Relaxed structures from a DFT study of CH2N adsorbed on N/Ti-terminated TiN(100)

They can include metastable forms and reference structures, such as a clean host or a free molecule. Learned potentials proposed many of the starting structures, and made any amorphous part.

A slab (CH2N49Ti48), relaxed in rev-vdW-DF2 with the first 48 atoms held:
100
Lattice="10.7848 0 0 -4.148 9.9552 0 0 0 25" pbc="T T F"
N 0.01 0 6
Ti 2.084 0.415 6
N 4.158 0.83 6
Ti 6.232 1.244 6
N 8.306 1.659 6
Ti -0.405 2.074 6
N 1.669 2.489 6
Ti 3.743 2.904 6
N 5.817 3.318 6
Ti 7.891 3.733 6
N -0.82 4.148 6
Ti 1.254 4.563 6
N 3.328 4.978 6
Ti 5.402 5.392 6
N 7.476 5.807 6
Ti -1.234 6.222 6
N 0.84 6.637 6
Ti 2.914 7.052 6
N 4.988 7.466 6
Ti 7.062 7.881 6
N -1.649 8.296 6
Ti 0.425 8.711 6
N 2.499 9.126 6
Ti 4.573 9.54 6
Ti 0.01 0 8.115
N 2.084 0.415 8.115
Ti 4.158 0.83 8.115
N 6.232 1.244 8.115
Ti 8.306 1.659 8.115
N -0.405 2.074 8.115
Ti 1.669 2.489 8.115
N 3.743 2.904 8.115
Ti 5.817 3.318 8.115
N 7.891 3.733 8.115
Ti -0.82 4.148 8.115
N 1.254 4.563 8.115
Ti 3.328 4.978 8.115
N 5.402 5.392 8.115
Ti 7.476 5.807 8.115
N -1.234 6.222 8.115
Ti 0.84 6.637 8.115
N 2.914 7.052 8.115
Ti 4.988 7.466 8.115
N 7.062 7.881 8.115
Ti -1.649 8.296 8.115
N 0.425 8.711 8.115
Ti 2.499 9.126 8.115
N 4.573 9.54 8.115
Ti 2.091 0.42 10.22
N 4.16 0.827 10.244
Ti 6.232 1.218 10.212
N 8.306 1.66 10.246
Ti -0.398 2.079 10.221
N 1.669 2.487 10.241
Ti 3.739 2.891 10.22
N 5.817 3.316 10.245
Ti 7.895 3.741 10.224
N -0.82 4.148 10.243
Ti 1.251 4.555 10.224
N 3.328 4.982 10.244
Ti 5.407 5.404 10.219
N 7.476 5.809 10.24
Ti -1.241 6.218 10.222
N 0.84 6.638 10.246
Ti 2.912 7.084 10.215
N 4.985 7.469 10.244
Ti 7.054 7.876 10.221
N -1.642 8.298 10.245
Ti 0.466 8.725 10.233
Ti 4.531 9.529 10.234
N -4.145 9.954 10.245
N 2.499 9.126 10.264
Ti 0.011 0.001 12.232
Ti 4.16 0.833 12.24
Ti 8.303 1.663 12.238
Ti 1.67 2.486 12.237
Ti 5.817 3.329 12.229
Ti -0.82 4.148 12.238
Ti 3.328 4.968 12.229
Ti 7.477 5.81 12.236
Ti 0.841 6.633 12.235
Ti 4.987 7.464 12.237
Ti -1.651 8.296 12.233
N 6.229 1.271 12.339
N 2.918 7.02 12.333
N 2.083 0.414 12.383
N -0.406 2.074 12.384
N 3.746 2.905 12.386
N 7.89 3.734 12.388
N 1.255 4.564 12.387
N 5.4 5.393 12.385
N -1.234 6.224 12.386
N 7.062 7.884 12.384
N 0.41 8.708 12.377
N 4.586 9.546 12.378
Ti 2.498 9.133 12.525
N 2.53 8.969 14.459
H 2.899 7.148 15.393
C 2.678 8.242 15.472
H 2.602 8.629 16.509

A slab (CH2N49Ti48), relaxed in rev-vdW-DF2 with the first 48 atoms held:
100
Lattice="10.7848 0 0 -4.148 9.9552 0 0 0 25" pbc="T T F"
N 0.01 0 6
Ti 2.084 0.415 6
N 4.158 0.83 6
Ti 6.232 1.244 6
N 8.306 1.659 6
Ti -0.405 2.074 6
N 1.669 2.489 6
Ti 3.743 2.904 6
N 5.817 3.318 6
Ti 7.891 3.733 6
N -0.82 4.148 6
Ti 1.254 4.563 6
N 3.328 4.978 6
Ti 5.402 5.392 6
N 7.476 5.807 6
Ti -1.234 6.222 6
N 0.84 6.637 6
Ti 2.914 7.052 6
N 4.988 7.466 6
Ti 7.062 7.881 6
N -1.649 8.296 6
Ti 0.425 8.711 6
N 2.499 9.126 6
Ti 4.573 9.54 6
Ti 0.01 0 8.115
N 2.084 0.415 8.115
Ti 4.158 0.83 8.115
N 6.232 1.244 8.115
Ti 8.306 1.659 8.115
N -0.405 2.074 8.115
Ti 1.669 2.489 8.115
N 3.743 2.904 8.115
Ti 5.817 3.318 8.115
N 7.891 3.733 8.115
Ti -0.82 4.148 8.115
N 1.254 4.563 8.115
Ti 3.328 4.978 8.115
N 5.402 5.392 8.115
Ti 7.476 5.807 8.115
N -1.234 6.222 8.115
Ti 0.84 6.637 8.115
N 2.914 7.052 8.115
Ti 4.988 7.466 8.115
N 7.062 7.881 8.115
Ti -1.649 8.296 8.115
N 0.425 8.711 8.115
Ti 2.499 9.126 8.115
N 4.573 9.54 8.115
Ti 2.043 0.4 10.233
N 4.151 0.827 10.245
Ti 6.239 1.249 10.221
N 8.309 1.656 10.244
Ti -0.404 2.042 10.215
N 1.669 2.488 10.246
Ti 3.749 2.907 10.222
N 5.817 3.316 10.24
Ti 7.887 3.721 10.219
N -0.819 4.144 10.244
Ti 1.258 4.57 10.224
N 3.328 4.977 10.243
Ti 5.399 5.385 10.224
N 7.477 5.81 10.245
Ti -1.23 6.235 10.22
N 0.839 6.638 10.241
Ti 2.907 7.047 10.221
N 4.987 7.465 10.246
Ti 7.061 7.908 10.212
N -1.652 8.298 10.244
Ti 0.418 8.705 10.22
N 2.506 9.127 10.245
Ti 4.614 9.552 10.234
N 0.01 -0.001 10.264
Ti 4.16 0.83 12.233
Ti 8.306 1.662 12.237
Ti 1.668 2.492 12.235
Ti 5.817 3.315 12.236
Ti -0.819 4.157 12.229
Ti 3.329 4.978 12.238
Ti 7.477 5.797 12.229
Ti 0.839 6.639 12.237
Ti 4.991 7.463 12.238
Ti -1.651 8.293 12.24
Ti 2.498 9.125 12.232
N -0.409 2.105 12.332
N 7.065 7.855 12.34
N 2.098 0.417 12.377
N 6.231 1.242 12.384
N 3.743 2.902 12.386
N 7.894 3.732 12.385
N 1.254 4.561 12.387
N 5.404 5.392 12.388
N -1.237 6.221 12.385
N 2.914 7.052 12.384
N 0.426 8.712 12.383
N 4.559 9.534 12.377
Ti -4.137 9.948 12.523
N -0.023 0.165 14.458
H -0.395 2.002 15.358
C -0.174 0.909 15.457
H -0.1 0.541 16.501

A slab (CH2N49Ti48), relaxed in rev-vdW-DF2 with the first 48 atoms held:
100
Lattice="10.7848 0 0 -4.148 9.9552 0 0 0 25" pbc="T T F"
N 0.01 0 6
Ti 2.084 0.415 6
N 4.158 0.83 6
Ti 6.232 1.244 6
N 8.306 1.659 6
Ti -0.405 2.074 6
N 1.669 2.489 6
Ti 3.743 2.904 6
N 5.817 3.318 6
Ti 7.891 3.733 6
N -0.82 4.148 6
Ti 1.254 4.563 6
N 3.328 4.978 6
Ti 5.402 5.392 6
N 7.476 5.807 6
Ti -1.234 6.222 6
N 0.84 6.637 6
Ti 2.914 7.052 6
N 4.988 7.466 6
Ti 7.062 7.881 6
N -1.649 8.296 6
Ti 0.425 8.711 6
N 2.499 9.126 6
Ti 4.573 9.54 6
Ti 0.01 0 8.115
N 2.084 0.415 8.115
Ti 4.158 0.83 8.115
N 6.232 1.244 8.115
Ti 8.306 1.659 8.115
N -0.405 2.074 8.115
Ti 1.669 2.489 8.115
N 3.743 2.904 8.115
Ti 5.817 3.318 8.115
N 7.891 3.733 8.115
Ti -0.82 4.148 8.115
N 1.254 4.563 8.115
Ti 3.328 4.978 8.115
N 5.402 5.392 8.115
Ti 7.476 5.807 8.115
N -1.234 6.222 8.115
Ti 0.84 6.637 8.115
N 2.914 7.052 8.115
Ti 4.988 7.466 8.115
N 7.062 7.881 8.115
Ti -1.649 8.296 8.115
N 0.425 8.711 8.115
Ti 2.499 9.126 8.115
N 4.573 9.54 8.115
N 0.017 0.002 10.245
Ti 2.125 0.429 10.233
Ti 6.191 1.233 10.234
N 8.299 1.658 10.245
Ti -0.398 2.08 10.22
N 1.672 2.487 10.244
Ti 3.743 2.877 10.212
N 5.817 3.319 10.246
Ti 7.898 3.738 10.221
N -0.819 4.146 10.24
Ti 1.25 4.55 10.22
N 3.328 4.975 10.245
Ti 5.406 5.4 10.224
N 7.476 5.808 10.243
Ti -1.238 6.214 10.224
N 0.839 6.641 10.244
Ti 2.918 7.064 10.219
N 4.987 7.469 10.24
Ti 7.055 7.877 10.222
N -1.649 8.297 10.246
Ti 0.423 8.743 10.215
N 2.496 9.129 10.244
Ti 4.566 9.536 10.221
N 4.158 0.83 10.264
Ti 0.008 0 12.232
Ti 8.306 1.66 12.232
Ti 1.671 2.492 12.24
Ti 5.814 3.322 12.238
Ti -0.819 4.146 12.237
Ti 3.328 4.988 12.23
Ti 7.476 5.807 12.238
Ti 0.839 6.628 12.229
Ti 4.988 7.47 12.236
Ti -1.648 8.293 12.235
Ti 2.498 9.123 12.237
N 3.74 2.93 12.339
N 0.429 8.679 12.332
N 2.07 0.412 12.377
N 6.246 1.251 12.377
N -0.406 2.073 12.383
N 7.891 3.733 12.384
N 1.257 4.564 12.386
N 5.401 5.393 12.388
N -1.234 6.223 12.387
N 2.911 7.052 12.385
N 7.062 7.883 12.386
N 4.574 9.543 12.384
Ti 4.157 0.837 12.524
N 4.191 0.668 14.458
H 0.412 8.793 15.373
C 0.192 9.887 15.463
H 4.266 0.308 16.504

A slab (CH2N49Ti48), relaxed in rev-vdW-DF2 with the first 48 atoms held:
100
Lattice="10.7848 0 0 -4.148 9.9552 0 0 0 25" pbc="T T F"
N 0.01 0 6
Ti 2.084 0.415 6
N 4.158 0.83 6
Ti 6.232 1.244 6
N 8.306 1.659 6
Ti -0.405 2.074 6
N 1.669 2.489 6
Ti 3.743 2.904 6
N 5.817 3.318 6
Ti 7.891 3.733 6
N -0.82 4.148 6
Ti 1.254 4.563 6
N 3.328 4.978 6
Ti 5.402 5.392 6
N 7.476 5.807 6
Ti -1.234 6.222 6
N 0.84 6.637 6
Ti 2.914 7.052 6
N 4.988 7.466 6
Ti 7.062 7.881 6
N -1.649 8.296 6
Ti 0.425 8.711 6
N 2.499 9.126 6
Ti 4.573 9.54 6
Ti 0.01 0 8.115
N 2.084 0.415 8.115
Ti 4.158 0.83 8.115
N 6.232 1.244 8.115
Ti 8.306 1.659 8.115
N -0.405 2.074 8.115
Ti 1.669 2.489 8.115
N 3.743 2.904 8.115
Ti 5.817 3.318 8.115
N 7.891 3.733 8.115
Ti -0.82 4.148 8.115
N 1.254 4.563 8.115
Ti 3.328 4.978 8.115
N 5.402 5.392 8.115
Ti 7.476 5.807 8.115
N -1.234 6.222 8.115
Ti 0.84 6.637 8.115
N 2.914 7.052 8.115
Ti 4.988 7.466 8.115
N 7.062 7.881 8.115
Ti -1.649 8.296 8.115
N 0.425 8.711 8.115
Ti 2.499 9.126 8.115
N 4.573 9.54 8.115
N 0.01 0.001 10.246
Ti 2.091 0.419 10.221
N 4.158 0.828 10.241
Ti 6.228 1.232 10.22
N 8.306 1.656 10.245
Ti -0.401 2.082 10.224
N 1.669 2.489 10.243
Ti 3.74 2.896 10.224
N 5.817 3.323 10.244
Ti 7.895 3.745 10.219
N -0.82 4.15 10.24
Ti 1.248 4.559 10.222
N 3.328 4.978 10.246
Ti 5.401 5.424 10.215
N 7.473 5.81 10.244
Ti -1.242 6.217 10.221
N 0.846 6.639 10.245
Ti 2.954 7.066 10.233
Ti 7.021 7.87 10.234
N -1.656 8.294 10.245
Ti 0.431 8.716 10.22
N 2.501 9.123 10.244
Ti 4.573 9.514 10.212
N 4.987 7.467 10.264
Ti 0.007 0.003 12.238
Ti 4.159 0.827 12.237
Ti 8.306 1.669 12.23
Ti 1.669 2.489 12.238
Ti 5.817 3.309 12.229
Ti -0.819 4.151 12.236
Ti 3.33 4.974 12.235
Ti 7.476 5.804 12.237
Ti 0.838 6.637 12.232
Ti -1.649 8.297 12.232
Ti 2.501 9.129 12.24
N 5.407 5.361 12.332
N 4.57 9.566 12.34
N 2.083 0.414 12.384
N 6.234 1.246 12.386
N -0.406 2.075 12.388
N 3.744 2.905 12.387
N 7.889 3.734 12.385
N 1.255 4.565 12.386
N -1.234 6.224 12.384
N 2.899 7.049 12.376
N 7.075 7.887 12.377
N 0.424 8.71 12.383
Ti 4.987 7.474 12.523
N 5.022 7.3 14.457
H 5.394 5.457 15.348
C 5.175 6.55 15.453
H 5.104 6.912 16.499

A slab (CH2N49Ti48), relaxed in rev-vdW-DF2 with the first 48 atoms held:
100
Lattice="10.7848 0 0 -4.148 9.9552 0 0 0 25" pbc="T T F"
N 0.01 0 6
Ti 2.084 0.415 6
N 4.158 0.83 6
Ti 6.232 1.244 6
N 8.306 1.659 6
Ti -0.405 2.074 6
N 1.669 2.489 6
Ti 3.743 2.904 6
N 5.817 3.318 6
Ti 7.891 3.733 6
N -0.82 4.148 6
Ti 1.254 4.563 6
N 3.328 4.978 6
Ti 5.402 5.392 6
N 7.476 5.807 6
Ti -1.234 6.222 6
N 0.84 6.637 6
Ti 2.914 7.052 6
N 4.988 7.466 6
Ti 7.062 7.881 6
N -1.649 8.296 6
Ti 0.425 8.711 6
N 2.499 9.126 6
Ti 4.573 9.54 6
Ti 0.01 0 8.115
N 2.084 0.415 8.115
Ti 4.158 0.83 8.115
N 6.232 1.244 8.115
Ti 8.306 1.659 8.115
N -0.405 2.074 8.115
Ti 1.669 2.489 8.115
N 3.743 2.904 8.115
Ti 5.817 3.318 8.115
N 7.891 3.733 8.115
Ti -0.82 4.148 8.115
N 1.254 4.563 8.115
Ti 3.328 4.978 8.115
N 5.402 5.392 8.115
Ti 7.476 5.807 8.115
N -1.234 6.222 8.115
Ti 0.84 6.637 8.115
N 2.914 7.052 8.115
Ti 4.988 7.466 8.115
N 7.062 7.881 8.115
Ti -1.649 8.296 8.115
N 0.425 8.711 8.115
Ti 2.499 9.126 8.115
N 4.573 9.54 8.115
N 0 -0.001 10.241
Ti 2.076 0.42 10.22
N 4.155 0.829 10.238
Ti 6.235 1.221 10.234
Ti -0.408 2.076 10.226
N 1.666 2.498 10.241
Ti 3.743 2.904 10.21
N 5.82 3.309 10.241
Ti 7.895 3.731 10.226
Ti 1.251 4.586 10.234
N 3.331 4.978 10.238
Ti 5.41 5.387 10.22
N 7.486 5.808 10.241
Ti -1.212 6.228 10.234
Ti 2.902 7.059 10.205
N 4.989 7.464 10.238
Ti 7.062 7.881 10.21
N -1.65 8.299 10.238
Ti 0.436 8.703 10.205
Ti 4.55 9.534 10.234
N 8.303 1.655 10.253
N -0.817 4.152 10.253
N 0.844 6.643 10.279
N 2.495 9.12 10.279
Ti 0.006 0.001 12.234
Ti 4.147 0.841 12.224
Ti 1.666 2.492 12.233
Ti 5.82 3.315 12.233
Ti 3.339 4.966 12.224
Ti 7.481 5.806 12.233
Ti 5.003 7.461 12.224
Ti -1.664 8.301 12.224
Ti 8.295 1.643 12.251
Ti -0.809 4.164 12.251
N 2.99 7.001 12.251
N 0.349 8.762 12.251
N 2.069 0.425 12.383
N 6.221 1.231 12.408
N -0.409 2.077 12.389
N 3.743 2.904 12.382
N 7.895 3.731 12.389
N 1.265 4.577 12.408
N 5.417 5.382 12.383
N -1.226 6.237 12.408
Ti 0.875 6.69 12.398
N 7.062 7.881 12.382
Ti 2.464 9.073 12.398
N 4.564 9.525 12.408
N 1.669 7.881 14.106
C 1.671 7.878 15.372
H 1.153 7.098 15.965
H 2.19 8.654 15.968
